Relaxed point defects in Ti8Ru13Ge7 (P-1)

Each is one defect in a periodic cell, named by the atoms that it adds and removes. Nearby atoms may have rearranged, and its site needn't be the most stable one. Unless it was free, the lattice is the bulk crystal's, which may come from another functional.

One Ti vacancy (Ge28Ru52Ti31, net moment 1.6 μB), relaxed in r2SCAN:
111
Lattice="6.1884 7.3194 -0.0013 8.6573 -7.315 0.0036 3.7064 -4.3864 -14.3303" pbc="T T T"
Ti 12.352 -11.689 -14.301
Ru 9.893 -2.084 -14.064
Ru 11.151 -9.369 -14.028
Ge 9.885 -7.094 -13.807
Ge 8.64 0.223 -13.807
Ru 8.645 -4.79 -13.58
Ru 16.068 -4.791 -13.551
Ti 7.412 -2.503 -13.301
Ti 14.846 -2.478 -13.298
Ru 14.848 -7.521 -13.067
Ru 13.589 -0.183 -13.024
Ge 6.161 -5.196 -12.8
Ge 13.611 -5.262 -12.698
Ru 4.933 -2.898 -12.536
Ru 12.369 -2.932 -12.541
Ti 11.096 -0.658 -12.302
Ti 12.423 -7.86 -12.193
Ru 11.114 -5.62 -12.039
Ru 9.865 1.667 -12.01
Ge 9.887 -3.34 -11.761
Ge 17.306 -3.34 -11.763
Ru 9.919 -8.336 -11.516
Ru 8.638 -1.051 -11.522
Ti 8.704 -6.041 -11.267
Ti 7.312 1.239 -11.226
Ru 7.396 -3.76 -10.998
Ru 14.851 -3.733 -11.006
Ge 13.635 -1.488 -10.75
Ge 6.137 -1.37 -10.744
Ti 12.365 0.83 -10.487
Ti 12.424 -4.278 -10.249
Ti 4.901 -4.137 -10.242
Ru 3.697 -1.897 -9.975
Ru 11.158 -1.899 -9.984
Ge 11.222 -6.879 -9.748
Ge 9.858 0.396 -9.722
Ru 9.913 -4.6 -9.466
Ru 8.63 2.704 -9.467
Ti 8.67 -2.314 -9.226
Ti 16.081 -2.291 -9.212
Ru 8.668 -7.308 -8.969
Ru 7.446 -0.019 -8.95
Ge 14.798 -5.083 -8.772
Ge 7.445 -5.004 -8.694
Ru 6.176 -2.704 -8.451
Ru 13.612 -2.734 -8.444
Ti 4.952 -0.36 -8.299
Ti 12.391 -0.455 -8.155
Ru 11.141 1.872 -7.978
Ru 12.357 -5.424 -7.927
Ge 3.693 -3.143 -7.688
Ge 11.131 -3.143 -7.678
Ru 11.138 -8.148 -7.422
Ru 9.911 -0.851 -7.402
Ti 9.891 -5.855 -7.167
Ti 8.659 1.466 -7.172
Ru 8.658 -3.549 -6.924
Ru 7.418 3.759 -6.936
Ge 14.86 -1.251 -6.668
Ge 7.425 -1.247 -6.665
Ru 7.416 -6.265 -6.371
Ru 6.183 1.049 -6.398
Ti 13.612 -3.952 -6.182
Ti 6.172 -3.939 -6.216
Ru 4.944 -1.659 -5.938
Ru 12.377 -1.676 -5.886
Ge 3.695 0.609 -5.67
Ge 11.12 0.62 -5.659
Ru 9.907 2.931 -5.373
Ru 11.133 -4.385 -5.347
Ti 2.47 -2.092 -5.132
Ti 9.895 -2.091 -5.11
Ru 9.895 -7.116 -4.864
Ru 8.664 0.202 -4.865
Ge 8.681 -4.801 -4.611
Ge 7.449 2.515 -4.63
Ru 7.413 -2.533 -4.351
Ru 14.844 -2.524 -4.342
Ti 6.208 -0.252 -4.119
Ti 13.634 -0.241 -4.093
Ti 6.182 -5.222 -3.832
Ti 4.95 2.087 -3.846
Ge 4.931 -2.898 -3.595
Ge 12.358 -2.902 -3.568
Ru 3.715 -0.615 -3.336
Ru 11.144 -0.605 -3.326
Ti 11.088 -5.65 -3.049
Ti 9.857 1.666 -3.045
Ru 9.891 -3.329 -2.795
Ru 8.663 3.984 -2.807
Ge 1.241 -1.039 -2.559
Ge 8.666 -1.035 -2.549
Ru 8.641 -6.052 -2.297
Ru 7.403 1.265 -2.314
Ti 7.455 -3.722 -1.98
Ti 6.218 3.594 -1.999
Ru 6.189 -1.46 -1.783
Ru 13.615 -1.452 -1.769
Ge 4.938 0.826 -1.515
Ge 12.374 0.837 -1.477
Ru 4.957 -4.178 -1.288
Ru 3.727 3.126 -1.304
Ti 3.71 -1.885 -1.02
Ti 11.134 -1.875 -1.018
Ru 2.458 0.409 -0.753
Ru 9.896 0.411 -0.737
Ge 9.903 -4.594 -0.496
Ge 8.675 2.715 -0.498
Ru 7.417 5.02 -0.259
Ru 8.664 -2.289 -0.239
Ti 7.428 0.01 -0.001
